Relaxed crystal structures

KBF4 (Pnma), relaxed in r2SCAN:
{"group": "Pnma", "cell": {"a": 8.574, "b": 5.393, "c": 6.964}, "sites": [["K", "4c", 0.1828, 0.25, 0.1594], ["B", "4c", 0.0662, 0.25, 0.6883], ["F", "4c", 0.1883, 0.25, 0.5551], ["F", "4c", 0.922, 0.25, 0.5964], ["F", "8d", 0.0789, 0.0383, 0.8058]]}

KB2F7 (Pa-3), relaxed in r2SCAN:
{"group": "Pa-3", "cell": {"a": 8.063}, "sites": [["K", "4a", 0, 0, 0], ["B", "8c", 0.3883, 0.3883, 0.3883], ["F", "4b", 0.5, 0.5, 0.5], ["F", "24d", 0.2948, 0.2983, 0.4969]]}

KB2F7 (Pca21), relaxed in r2SCAN:
{"group": "Pca2_1", "cell": {"a": 8.136, "b": 7.983, "c": 8.319}, "sites": [["K", "4a", 0.0076, 0.2451, 0], ["B", "4a", 0.0785, 0.6562, 0.1116], ["B", "4a", 0.1076, 0.1652, 0.385], ["F", "4a", 0.0233, 0.5323, 0.2118], ["F", "4a", 0.0368, 0.8735, 0.8113], ["F", "4a", 0.0708, 0.316, 0.4976], ["F", "4a", 0.1059, 0.8047, 0.1872], ["F", "4a", 0.1668, 0.0427, 0.484], ["F", "4a", 0.2038, 0.6055, 0.0135], ["F", "4a", 0.2247, 0.2281, 0.2834]]}

KB2F7 (P212121), relaxed in r2SCAN:
{"group": "P2_12_12_1", "cell": {"a": 8.256, "b": 7.735, "c": 8.497}, "sites": [["K", "4a", 0.0106, 0.0814, -0.0873], ["B", "4a", 0.598, 0.556, 0.7074], ["B", "4a", 0.4072, 0.414, 0.4718], ["F", "4a", 0.5544, 0.4145, 0.5853], ["F", "4a", 0.6437, 0.6959, 0.6187], ["F", "4a", 0.7241, 0.4855, 0.7901], ["F", "4a", 0.4631, 0.5812, 0.7959], ["F", "4a", 0.4326, 0.27, 0.3811], ["F", "4a", 0.4201, 0.5641, 0.3865], ["F", "4a", 0.2732, 0.406, 0.5641]]}

KB2F7 (P21/c), relaxed in r2SCAN:
{"group": "P2_1/n", "cell": {"a": 8.041, "b": 7.914, "c": 8.808, "beta": 107.24}, "sites": [["K", "4e", 0.1704, 0.8142, 0.8953], ["B", "4e", 0.7133, 0.05, 0.7114], ["B", "4e", 0.8435, 0.2258, 0.4917], ["F", "4e", 0.7182, 0.1964, 0.5959], ["F", "4e", 0.6218, 0.534, 0.6867], ["F", "4e", 0.5966, 0.1082, 0.7855], ["F", "4e", 0.8423, 0.412, 0.8823], ["F", "4e", 0.8336, 0.082, 0.4039], ["F", "4e", 0.7725, 0.363, 0.4016], ["F", "4e", 1.0025, 0.2555, 0.5967]]}

KB2F7 (P21/c), relaxed in r2SCAN:
{"group": "P2_1/n", "cell": {"a": 7.951, "b": 8.95, "c": 8.939, "beta": 108.52}, "sites": [["K", "4e", 0.6434, 0.8246, 0.4614], ["B", "4e", 0.7815, 0.4316, 0.6459], ["B", "4e", 0.8438, 0.224, 0.433], ["F", "4e", 0.8993, 0.3385, 0.5747], ["F", "4e", 0.6631, 0.3343, 0.6755], ["F", "4e", 0.899, 0.487, 0.783], ["F", "4e", 0.7057, 0.5394, 0.5381], ["F", "4e", 1.0028, 0.169, 0.4318], ["F", "4e", 0.7375, 0.1222, 0.4724], ["F", "4e", 0.7589, 0.3076, 0.3035]]}
